Relaxed structures: P63/mmc PdTe(10-10) on Fm-3m Cu(111)

3 cells of PdTe(10-10) on 14 of Cu(111), with [1-210] along [1-21]; the film is strained by +4.8% and +3.2% in the plane and −5.6% along its normal. The learned potential PET-MAD placed the film on the substrate, for up to three pairs of terminations. DFT then relaxed up to 6 Å on each side of the interface, with the rest of the substrate held and the rest of the film rigid, and the same atoms of each slab alone.

The interface (84 Cu, 24 Pd and 24 Te atoms), relaxed in r2SCAN+rVV10:
132
Lattice="0 4.3716 0 -17.6675 0 0 0 0 38.4" pbc="T T F"
Cu -16.405 0.724 7.215
Cu -13.881 0.724 7.215
Cu -11.357 0.724 7.215
Cu -8.833 0.724 7.215
Cu -6.309 0.724 7.215
Cu -3.785 0.724 7.215
Cu -1.261 0.724 7.215
Cu -15.143 2.909 7.215
Cu -12.619 2.909 7.215
Cu -10.095 2.909 7.215
Cu -7.571 2.909 7.215
Cu -5.047 2.909 7.215
Cu -2.523 2.909 7.215
Cu 0.001 2.909 7.215
Cu -15.144 1.452 9.243
Cu -12.62 1.452 9.243
Cu -10.096 1.452 9.243
Cu -7.572 1.452 9.243
Cu -5.048 1.452 9.243
Cu -2.524 1.452 9.243
Cu 0 1.452 9.243
Cu -16.406 3.638 9.243
Cu -13.882 3.638 9.243
Cu -11.358 3.638 9.243
Cu -8.834 3.638 9.243
Cu -6.31 3.638 9.243
Cu -3.786 3.638 9.243
Cu -1.262 3.638 9.243
Cu -17.663 0.002 11.275
Cu -15.139 0.002 11.275
Cu -12.615 0.002 11.275
Cu -10.091 0.002 11.275
Cu -7.567 0.002 11.275
Cu -5.043 0.002 11.275
Cu -2.519 0.002 11.275
Cu -16.401 2.188 11.275
Cu -13.877 2.188 11.275
Cu -11.353 2.188 11.275
Cu -8.829 2.188 11.275
Cu -6.305 2.188 11.275
Cu -3.781 2.188 11.275
Cu -1.257 2.188 11.275
Cu -16.404 0.745 13.31
Cu -13.864 0.745 13.33
Cu -11.366 0.745 13.33
Cu -8.827 0.745 13.31
Cu -6.307 0.72 13.333
Cu -3.781 0.726 13.323
Cu -1.256 0.72 13.333
Cu -17.66 2.917 13.331
Cu -15.128 2.943 13.313
Cu -12.615 2.921 13.338
Cu -10.103 2.943 13.314
Cu -7.57 2.918 13.331
Cu -5.052 2.913 13.335
Cu -2.511 2.912 13.336
Cu -15.129 1.522 15.325
Cu -10.101 1.522 15.326
Cu -5.054 1.439 15.373
Cu -2.509 1.438 15.374
Cu -12.616 1.506 15.439
Cu -7.553 1.451 15.373
Cu -0.01 1.45 15.373
Cu -6.329 3.612 15.411
Cu -3.782 3.637 15.37
Cu -1.235 3.611 15.412
Cu -16.388 3.69 15.351
Cu -13.848 3.696 15.39
Cu -11.383 3.696 15.39
Cu -8.842 3.691 15.352
Cu -15.098 0.149 17.329
Cu -10.133 0.149 17.329
Cu -16.477 2.185 17.32
Cu -8.754 2.186 17.321
Cu -3.781 2.067 17.361
Cu -5.1 4.326 17.408
Cu -2.463 4.325 17.409
Cu -6.312 2.124 17.532
Cu -1.251 2.121 17.537
Cu -13.857 2.303 17.468
Cu -11.374 2.303 17.468
Cu -17.663 4.361 17.472
Cu -7.568 4.363 17.476
Cu -12.616 0.145 17.591
Te -15.55 3.217 19.41
Te -9.683 3.216 19.41
Te -3.783 3.462 19.442
Pd -13.991 1.032 19.922
Pd -11.241 1.03 19.922
Pd -17.146 1.078 19.881
Pd -8.091 1.076 19.89
Pd -5.346 1.245 19.923
Pd -2.224 1.245 19.933
Te -6.739 3.342 21.147
Te -0.826 3.345 21.146
Te -12.617 3.22 21.15
Te -15.558 1.079 22.407
Te -9.676 1.078 22.409
Te -3.783 1.188 22.421
Pd -17.018 3.282 23.46
Pd -14.098 3.28 23.466
Pd -11.134 3.279 23.465
Pd -8.214 3.281 23.462
Pd -5.247 3.345 23.463
Pd -2.318 3.345 23.465
Te -12.617 1.116 24.57
Te -6.728 1.116 24.57
Te -0.838 1.116 24.57
Te -15.561 3.301 25.803
Te -9.672 3.301 25.803
Te -3.783 3.301 25.803
Pd -17.024 1.115 26.887
Pd -14.111 1.115 26.883
Pd -11.135 1.115 26.887
Pd -8.221 1.115 26.883
Pd -5.246 1.115 26.887
Pd -2.332 1.115 26.883
Te -12.624 3.299 27.894
Te -6.735 3.299 27.894
Te -0.846 3.299 27.894
Te -15.57 1.116 29.312
Te -9.681 1.116 29.312
Te -3.792 1.116 29.312
Pd -17.066 3.306 30.184
Pd -14.074 3.298 30.183
Pd -11.177 3.306 30.184
Pd -8.185 3.298 30.183
Pd -5.287 3.306 30.184
Pd -2.296 3.298 30.183
Te -12.622 1.117 31.27
Te -6.733 1.117 31.27
Te -0.843 1.117 31.27

The strained slab of P63/mmc PdTe(10-10) alone (24 Pd and 24 Te atoms), relaxed in r2SCAN+rVV10:
48
Lattice="0 4.3716 0 -17.6675 0 0 0 0 25.6" pbc="T T F"
Te -15.56 3.301 6.73
Te -9.671 3.301 6.73
Te -3.782 3.301 6.73
Pd -16.998 1.114 7.802
Pd -14.124 1.116 7.801
Pd -11.109 1.114 7.802
Pd -8.235 1.116 7.801
Pd -5.219 1.114 7.802
Pd -2.345 1.116 7.801
Te -12.616 3.301 8.66
Te -6.727 3.301 8.66
Te -0.838 3.301 8.66
Te -15.56 1.116 10.1
Te -9.671 1.116 10.1
Te -3.781 1.116 10.1
Pd -17.041 3.301 11.066
Pd -14.078 3.301 11.066
Pd -11.152 3.301 11.066
Pd -8.189 3.301 11.066
Pd -5.263 3.301 11.066
Pd -2.3 3.301 11.066
Te -12.613 1.115 12.184
Te -6.724 1.115 12.184
Te -0.835 1.115 12.184
Te -15.558 3.301 13.416
Te -9.668 3.301 13.416
Te -3.779 3.301 13.416
Pd -17.02 1.115 14.5
Pd -14.107 1.115 14.497
Pd -11.131 1.115 14.5
Pd -8.218 1.115 14.497
Pd -5.242 1.115 14.5
Pd -2.329 1.115 14.497
Te -12.621 3.299 15.507
Te -6.732 3.299 15.507
Te -0.843 3.299 15.507
Te -15.566 1.116 16.926
Te -9.677 1.116 16.926
Te -3.788 1.116 16.926
Pd -17.062 3.305 17.797
Pd -14.071 3.297 17.796
Pd -11.173 3.305 17.797
Pd -8.181 3.297 17.796
Pd -5.284 3.305 17.797
Pd -2.292 3.297 17.796
Te -12.618 1.117 18.884
Te -6.729 1.117 18.884
Te -0.84 1.117 18.884
